Relaxed structures from a DFT study of interstitial H near the interface of amorphous Al2O3 on amorphous InGa3Zn2O8

They can include metastable forms and reference structures, such as a clean host or a free molecule. Learned potentials proposed many of the starting structures, and made any amorphous part.

A periodic cell (Al104Ga60HIn20O316Zn40, charge +1), relaxed in HSE06:
541
Lattice="11 11 0 -11 11 0 0 0 25.3497" pbc="T T T"
Ga -2.595 4.08 0.2
O 7.865 9.335 0.219
O -3.132 9.363 0.211
O 0.28 9.931 0.278
Ga -2.665 14.919 0.266
O 0.283 20.862 0.298
In 2.54 3.911 0.429
In 2.539 14.882 0.374
Zn -3.526 11.294 0.633
O -5.391 7.177 0.686
O 5.617 7.163 0.724
Zn -7.425 11.679 0.676
Zn 3.581 11.685 0.683
Zn 7.543 11.277 0.757
Ga -1.417 9.115 0.948
Ga -1.421 20.054 0.933
Ga 3.426 7.343 0.983
Ga -5.466 16.231 0.96
Ga 5.539 16.221 0.955
Ga 3.451 18.316 0.98
O 3.677 5.476 1.139
O -2.039 5.59 1.145
O 3.686 16.445 1.101
O -2.06 16.487 1.113
O 1.505 7.736 1.172
O -5.23 14.193 1.198
O 5.803 14.16 1.178
O 1.52 18.69 1.183
In 0 6.211 1.262
In -0.02 17.177 1.25
O -2.048 2.937 1.535
Zn -0.095 2.868 1.631
O -1.997 13.855 1.613
O 0.303 0.983 1.731
O 3.277 10.114 1.735
O 0.354 12.012 1.745
O -8.068 13.302 1.674
O 2.982 13.309 1.67
Zn -0.05 13.895 1.67
O -7.722 10.119 1.752
Zn -9.554 9.651 1.905
Zn 1.429 9.713 1.896
O 8.969 10.519 2.146
O -2.026 10.561 2.137
O 6.27 11.34 2.216
O -4.728 11.357 2.174
O 0.716 4.468 2.344
O -1.115 7.834 2.341
O -1.13 18.774 2.332
O 0.743 15.494 2.353
Ga -4.962 13.097 2.613
Ga 6.043 13.094 2.616
O -7.066 7.804 2.746
O 3.929 7.822 2.746
O -5.018 5.51 2.781
Zn -2.673 6.464 2.796
O -5.011 16.506 2.793
Zn -2.709 17.378 2.773
O -3.768 8.024 3.077
O 7.248 7.986 3.104
Ga -0.722 11.405 3.133
Ga 10.281 11.366 3.146
Zn -2.337 3.7 3.248
Ga -5.387 7.289 3.322
Ga 5.607 7.285 3.317
Zn -2.279 14.618 3.327
Ga 3.845 9.874 3.449
Ga -7.149 9.893 3.462
In -3.717 10.029 3.462
In 7.28 9.989 3.499
Ga -8.188 13.025 3.464
Ga 2.83 13.029 3.456
O 0.373 9.867 3.596
O 0.369 20.827 3.596
O 0.943 6.735 3.858
O -3.73 13.426 3.943
O -6.357 13.54 3.855
O 4.657 13.549 3.855
O 7.298 13.453 3.91
Zn -6.23 15.577 3.918
Zn 4.773 15.585 3.919
O 0.946 17.735 3.905
Ga -0.275 8.105 3.973
Ga -0.303 19.072 3.972
Ga 1.248 4.82 4.076
O -8.145 11.363 4.139
O 2.876 11.363 4.127
Ga 1.263 15.828 4.09
O -0.999 1.837 4.268
O -2.318 5.253 4.299
Zn 2.8 7.133 4.289
O -1.015 12.86 4.283
O -2.308 16.217 4.309
Zn 2.803 18.144 4.292
O 5.409 9.735 4.389
O -5.58 9.766 4.388
O 1.746 2.958 4.583
O 1.764 13.964 4.574
O 3.088 5.208 4.655
O 3.103 16.221 4.673
O 8.632 10.677 4.946
O -8.035 8.922 5.009
O 2.94 8.918 5.004
O -2.378 10.674 4.952
O -5.852 7.219 5.147
O 5.11 7.205 5.138
Zn -9.402 10.332 5.125
Zn 1.604 10.36 5.121
Ga -2.712 12.508 5.231
Ga 8.301 12.525 5.194
O -0.963 8.029 5.64
Ga -5.536 13.447 5.565
Ga 5.462 13.455 5.569
O -5.102 15.251 5.624
O 5.899 15.256 5.623
O -0.985 19.021 5.642
O 0.511 4.706 5.815
O 0.52 15.7 5.829
Zn -0.304 2.909 5.858
Zn -0.318 13.921 5.891
Ga 4.59 8.837 5.961
Ga -6.381 8.85 5.965
O 6.631 12.149 6.083
O -4.373 12.151 6.126
In -3.201 4.98 6.203
In -3.202 15.972 6.216
Zn 4.8 5.855 6.418
Zn 4.795 16.87 6.423
O -2.258 2.857 6.486
In 2.425 3.868 6.522
O -2.258 13.846 6.511
In 2.43 14.866 6.528
Zn -0.26 6.339 6.597
Zn -0.255 17.341 6.601
In -1.898 9.572 6.711
In 9.118 9.582 6.711
O 0.58 10.305 6.7
O -6.969 13.444 6.739
O 4.034 13.442 6.74
O 0.591 21.296 6.714
O -6.47 10.439 6.989
O 4.527 10.433 6.975
O -3.918 9.172 7.232
O 7.096 9.182 7.227
Ga -4.702 10.815 7.397
Ga 6.294 10.817 7.358
O 0.946 2.484 7.453
O -1.826 5.724 7.465
O 1.32 7.069 7.481
O 0.952 13.477 7.456
O -1.815 16.711 7.47
O 1.318 18.072 7.495
O 3.615 5.09 7.732
O -4.697 6.006 7.658
O 3.616 16.091 7.738
O -4.695 17.012 7.651
O -6.78 8.041 7.772
O 4.22 8.042 7.77
Ga 0.849 8.761 7.781
Zn -9.512 11.615 7.783
Zn 1.494 11.605 7.776
Ga 0.86 19.763 7.809
O -2.152 11.255 8.1
O 8.876 11.271 8.082
Ga -6.569 12.925 8.449
Ga 4.439 12.921 8.45
O -0.893 8.848 8.473
In -2.965 13.213 8.506
In 8.042 13.217 8.473
O -0.889 19.864 8.487
Zn 2.874 6.706 8.694
Ga -7.142 9.778 8.66
Ga 3.86 9.781 8.657
O -4.887 12.169 8.707
O 6.125 12.166 8.678
Zn 2.87 17.698 8.71
In -4.83 7.82 8.781
In 6.178 7.826 8.771
O -8.955 9.514 8.946
O 2.039 9.52 8.91
O -7.859 11.739 8.892
O 3.152 11.729 8.88
Ga -5.551 15.834 8.949
Ga 5.449 15.832 8.952
O -3.88 3.985 9.074
O -3.878 14.994 9.061
Ga 0.366 2.75 9.229
Zn -2.227 5.13 9.236
Ga 0.37 13.743 9.229
Zn -2.216 16.128 9.245
O -1.36 3.216 9.525
O -1.35 14.22 9.543
O -5.526 9.703 9.624
O 5.479 9.701 9.616
O 0.265 0.881 9.707
O 0.256 11.875 9.707
O -6.515 14.303 9.654
O 4.486 14.299 9.651
O 1.612 3.962 9.842
Ga 9.605 10.943 9.785
Ga -1.411 10.951 9.806
Ga -1.512 7.916 9.921
O 1.604 14.958 9.853
Ga -1.504 18.914 9.928
O -6.138 6.299 9.968
O 4.86 6.3 9.961
O -3.227 7.309 9.977
O -3.22 18.312 9.967
O -0.938 6.242 10.358
Zn 1.93 11.04 10.361
Zn -9.059 11.068 10.388
O -0.93 17.242 10.37
O 2.122 6.925 10.639
Zn -4.717 11.249 10.574
Zn 6.296 11.24 10.554
O -2.787 12.023 10.574
O 8.219 12.003 10.565
O 2.123 17.909 10.652
Ga 3.082 3.356 10.836
Ga 3.081 14.351 10.831
O -1.215 9.478 10.992
O -1.209 20.483 10.992
In 0.742 5.428 11.165
In 0.731 16.402 11.199
O 2.995 9.797 11.334
O -8.027 9.818 11.38
O 2.45 12.748 11.506
O -8.555 12.774 11.557
In -1.87 2.589 11.663
In -1.838 13.604 11.688
Zn -3.166 17.31 11.742
Zn -3.166 6.312 11.752
Ga 4.435 6.368 11.761
Ga 4.43 17.37 11.769
Ga 2.207 8.289 11.914
Ga 2.205 19.283 11.911
O -0.036 3.554 11.978
O 3.561 4.67 12.049
O 3.572 15.663 12.043
O -5.674 12.019 12.086
O 5.336 12.02 12.065
O -0.011 14.548 12.063
O -2.806 15.452 12.139
O -2.794 4.452 12.167
O -4.927 6.906 12.424
O 6.074 6.915 12.408
Zn 3.686 11.159 12.519
Zn -7.305 11.143 12.579
Ga -1.144 9.1 12.847
O -0.701 12.068 12.816
Ga 1.076 12.539 12.787
Ga -1.142 20.094 12.838
O -0.684 1.122 12.852
Ga 1.103 1.562 12.858
O 3.498 7.46 12.988
O -2.502 7.844 12.97
O 0.634 8.322 12.999
O 3.502 18.473 12.997
O -2.498 18.841 12.96
O 0.633 19.328 12.996
O 0.613 5.647 13.284
O 0.682 16.646 13.296
Ga 6.199 12.849 13.417
Ga -4.8 12.859 13.427
Ga 6.746 8.241 13.539
O 1.979 11.057 13.497
Ga -4.26 8.24 13.55
O -9.008 11.096 13.572
O -2.958 13.105 13.623
O 8.041 13.107 13.627
Al 0.043 4.059 13.686
O -4.992 14.667 13.69
O 5.999 14.655 13.711
Zn 4.136 4.142 13.779
O -4.443 10.029 13.802
O 6.586 10.033 13.793
Al -3.158 15.086 13.83
Al 0.16 15.062 13.829
Zn 4.127 15.146 13.777
Al -3.176 4.084 13.852
O 1.384 13.797 14.031
O 1.279 2.88 14.099
Al 0.714 7.054 14.28
Al 0.73 18.062 14.274
O -1.282 10.025 14.431
O 9.726 10.034 14.414
O -1.449 4.032 14.618
Ga -1.546 11.946 14.577
Ga 9.461 11.956 14.589
O -1.449 15.026 14.587
O -3.489 5.601 14.814
Al -7.243 7.512 14.842
Al 3.759 7.489 14.826
O -3.478 16.6 14.794
O 4.232 5.703 15.031
O 4.22 16.714 15.031
O -5.209 7.615 15.112
O 5.802 7.607 15.094
O -7.609 9.312 15.123
O 3.398 9.296 15.08
Al 2.039 10.476 15.129
O -5.475 12.359 15.132
O 5.548 12.353 15.128
Al -8.966 10.487 15.202
O 2.109 6.774 15.264
O -0.651 7.287 15.335
Al -4.514 10.841 15.334
Al 6.512 10.838 15.326
O 2.11 17.819 15.285
O -0.649 18.288 15.31
O 3.317 3.433 15.514
O 3.33 14.438 15.51
Al -5.109 5.799 15.643
Al -5.093 16.779 15.623
Al -2.212 6.502 15.743
Al -2.202 17.492 15.729
Al 1.519 13.518 15.805
O -0.443 1.911 15.922
Al 1.464 2.527 15.869
Al 2.587 5.125 15.895
Al -1.02 9.005 15.931
O -2.916 11.374 15.911
O 8.104 11.37 15.925
O -0.418 12.91 15.869
O 0.857 15.299 15.872
Al 2.557 16.139 15.861
Al -1.024 19.998 15.896
O 0.711 9.664 16.02
O 2.337 11.956 16.031
O -2.7 8.225 16.099
O -8.692 11.985 16.078
O -2.69 19.22 16.09
O 0.681 20.675 16.071
O 0.883 4.285 16.166
Al -6.181 13.697 16.183
Al 4.841 13.71 16.153
Al -1.123 3.58 16.412
Al -1.118 14.573 16.367
O -5.238 9.806 16.539
O 5.787 9.799 16.525
O -5.132 15.117 16.485
O 5.861 15.138 16.501
Al -4.372 8.225 16.744
Al 6.633 8.2 16.728
Al 4.116 9.361 16.713
Al -6.903 9.361 16.773
O -1.95 5.194 16.946
O -2.814 13.876 16.939
O -1.933 16.189 16.929
O -2.841 2.881 16.964
O -6.903 7.646 17.022
O 4.117 7.651 16.993
O -4.246 6.381 17.192
O -4.237 17.362 17.165
Al -3.602 15.414 17.349
Al -3.613 4.434 17.37
Al -2.946 12.22 17.472
Al 8.062 12.22 17.481
O 2.719 5.319 17.634
O -8.081 10.213 17.644
O 2.972 10.204 17.628
O 4.404 12.947 17.64
O 2.655 16.306 17.606
Al 1.216 9.639 17.745
O -6.614 12.955 17.683
O 1.615 2.543 17.849
O 1.648 13.578 17.751
Al 1.173 20.63 17.811
Al -8.244 12.042 17.943
Al 2.773 12.032 17.888
Al 2.957 6.995 18.14
O -0.715 9.141 18.101
O -0.625 3.481 18.249
Al 1.248 4.369 18.218
O 1.498 7.975 18.193
O -0.567 14.486 18.184
Al 2.932 17.975 18.155
O -0.719 20.116 18.172
O -4.372 11.636 18.33
O 6.634 11.61 18.335
Al 1.286 15.341 18.337
O 1.482 18.965 18.265
O 6.937 8.512 18.456
O -4.07 8.552 18.47
O -1.53 11.836 18.461
O 9.427 11.837 18.546
Al 0.03 12.817 18.502
Al 0.009 1.824 18.58
O 0.204 5.768 18.562
O -10.047 11.22 18.637
O 1.005 11.228 18.557
O 0.225 16.74 18.606
Al -1.437 5.097 18.947
Al -3.656 6.864 18.937
Al -0.148 7.473 18.919
Al -1.433 16.063 18.938
Al -3.663 17.804 18.923
Al -0.163 18.439 18.984
O -3.387 4.779 19.1
O -1.912 6.896 19.086
O -3.382 15.757 19.073
O -1.918 17.858 19.092
Al 5.221 12.542 19.17
Al -5.773 12.564 19.227
Al 6.468 10.034 19.343
Al -1.446 10.279 19.336
Al -4.548 10.073 19.382
Al 9.533 10.241 19.366
O 4.828 9.334 19.644
O -6.216 9.351 19.614
O 3.501 11.94 19.643
O -7.546 11.951 19.683
O 3.547 6.828 19.774
O 3.567 17.789 19.773
O 6.026 6.387 20.044
O 1.909 4.304 20.052
O -4.934 6.442 20.095
O 6.079 13.884 20.123
O 2.006 15.242 20.06
O 8.025 10.049 20.239
O -2.947 10.134 20.206
O 0.59 12.918 20.214
O -4.927 13.87 20.177
O 0.476 1.912 20.328
Al 1.096 11.175 20.447
Al -9.944 11.154 20.51
Al -4.769 15.657 20.514
Al 6.267 15.702 20.512
O 0.343 7.551 20.623
Al -5.996 7.846 20.616
Al 4.99 7.797 20.611
O -8.826 9.742 20.606
O 2.215 9.778 20.584
O -5.252 11.432 20.598
O 5.764 11.422 20.603
O -1.109 4.803 20.694
Al -7.134 10.481 20.668
Al 3.897 10.475 20.659
O -1.108 15.714 20.669
O 0.264 18.477 20.714
Al 3.029 5.502 20.786
O -0.454 10.361 20.757
Al 3.062 16.483 20.814
O -0.507 21.341 20.806
Al 1.365 3.093 21.233
Al 1.436 14.021 21.229
H 9.075 12.826 21.255
O 4.432 4.58 21.362
Al 6.569 12.748 21.434
O 4.503 15.585 21.378
Al 0.234 5.917 21.468
Al 1.846 8.207 21.521
Al 0.158 16.796 21.543
Al 1.83 19.135 21.531
O 6.343 8.447 21.611
O -4.644 8.615 21.555
Al -4.331 12.72 21.559
O 1.939 6.306 21.922
O -7.312 8.209 21.871
O 3.696 8.227 21.878
Al 7.683 9.436 21.875
Al -3.34 9.671 21.877
O 8.355 12.944 21.89
O 1.914 17.233 21.918
O -3.698 4.92 22.048
O -2.651 13.388 21.955
O -3.729 15.896 22.021
Al -2.057 15.227 22.093
Al -1.939 4.769 22.242
O 1.109 11.46 22.244
O 2.825 13.447 22.233
O -9.931 11.366 22.305
O -8.281 13.466 22.256
O 0.512 4.085 22.396
O 0.541 14.964 22.384
O -7.031 10.948 22.486
O 4.012 10.927 22.48
Al -0.286 10.266 22.578
Al -0.282 21.095 22.595
O -1.082 6.284 22.67
O -1.842 9.201 22.736
Al -6.809 14.387 22.65
Al 4.267 14.379 22.651
O -1.81 19.951 22.683
O -3.926 11.164 22.766
O 5.788 13.458 22.833
O -1.114 16.917 22.835
O 7.129 10.908 22.89
O -5.312 13.476 22.854
O 0.891 8.887 23.023
Al -8.464 11.833 23.046
Al 2.585 11.83 23.029
O 0.912 19.779 23.046
O 5.038 6.331 23.441
O -5.947 6.401 23.41
Al -4.375 16.753 23.433
Al -4.381 5.799 23.457
Al -6.717 7.931 23.476
Al 4.268 7.858 23.472
Al -5.566 10.825 23.51
Al 8.436 12.033 23.511
Al -1.686 7.639 23.558
Al 5.418 10.718 23.561
Al -2.248 12.745 23.567
Al -1.672 18.4 23.564
O -1.691 4.001 23.882
O 9.997 11.325 23.875
O -0.915 11.598 23.894
O -1.661 14.593 23.93
O -3.34 7.139 24.002
O -3.354 18.08 24.031
Al 0.089 3.937 24.06
O -5.539 9.155 24.127
Al 0.108 14.993 24.051
O 5.426 9.073 24.165
O -6.92 14.476 24.417
O 4.151 14.456 24.403
O 2.938 8.006 24.621
O 2.967 19.026 24.642
O -8.863 11.566 24.706
O 2.165 11.566 24.68
O -4.292 4.617 24.835
Al 1.12 8.434 24.769
O 7.593 12.811 24.823
Al 5.794 13.541 24.772
Al -5.253 13.598 24.757
O -4.302 15.576 24.823
Al 1.134 19.361 24.791
O 5.16 11.833 24.893
O -5.826 11.861 24.917
O -3.428 12.946 24.88
O 0.424 2.524 25.014
O 0.955 5.099 25.042
O -0.658 7.752 24.989
O 0.973 16.176 25.001
O -0.659 18.681 24.99
Al -4.355 8.204 25.054
Al 6.654 8.16 25.068
O 0.621 13.638 25.081
Al 0.422 0.706 25.231
Al 0.469 11.784 25.233
